Relaxed point defects in InBiS2 (R-3m)

Each is one defect in a periodic cell, named by the atoms that it adds and removes. Nearby atoms may have rearranged, and its site needn't be the most stable one. Unless it was free, the lattice is the bulk crystal's, which may come from another functional.

One Bi vacancy (Bi15In16S32), relaxed in r2SCAN+rVV10:
63
Lattice="8.1932 -4.7303 -7.04 0 9.4606 -7.04 8.1932 4.7303 7.04" pbc="T T T"
S 8.193 2.372 -12.112
S 6.151 5.909 -12.112
S 10.235 5.909 -12.112
Bi 6.134 3.541 -10.525
Bi 10.252 3.541 -10.525
Bi 8.193 7.108 -10.525
S 8.193 4.73 -8.992
In 6.142 -1.177 -7.04
In 4.097 2.365 -7.04
In 2.052 5.907 -7.04
In 8.193 2.435 -6.931
In 6.206 5.878 -6.931
In 10.181 5.878 -6.931
S 4.091 0.013 -5.179
S 12.295 0.013 -5.179
S 2.057 3.537 -5.179
S 5.978 3.451 -5.216
S 10.408 3.451 -5.216
S 14.329 3.537 -5.179
S 8.193 7.288 -5.216
S 6.159 10.641 -5.179
S 10.227 10.641 -5.179
S 8.193 0.019 -5.128
S 4.113 7.086 -5.128
S 12.273 7.086 -5.128
Bi 4.097 -2.365 -3.52
Bi 6.188 1.256 -3.52
Bi 10.199 1.256 -3.52
Bi 0 4.73 -3.52
Bi 4.182 4.73 -3.52
Bi 12.204 4.73 -3.52
Bi 6.188 8.204 -3.52
Bi 10.199 8.204 -3.52
S 6.159 -1.18 -1.861
S 10.227 -1.18 -1.861
S 4.113 2.375 -1.912
S 12.273 2.375 -1.912
S 2.057 5.924 -1.861
S 14.329 5.924 -1.861
S 4.091 9.447 -1.861
S 8.193 9.442 -1.912
S 12.295 9.447 -1.861
S 8.193 2.172 -1.824
S 5.978 6.009 -1.824
S 10.408 6.009 -1.824
In 6.206 3.583 -0.109
In 10.181 3.583 -0.109
In 8.193 7.025 -0.109
In 0 0 0
In 4.103 0 0
In 8.193 0 0
In 12.283 0 0
In 2.052 3.553 0
In 4.097 7.095 0
In 6.142 10.638 0
S 8.193 4.73 1.952
Bi 4.097 2.365 3.52
Bi 8.193 2.353 3.485
Bi 6.134 5.919 3.485
Bi 10.252 5.919 3.485
S 6.151 3.551 5.072
S 10.235 3.551 5.072
S 8.193 7.088 5.072
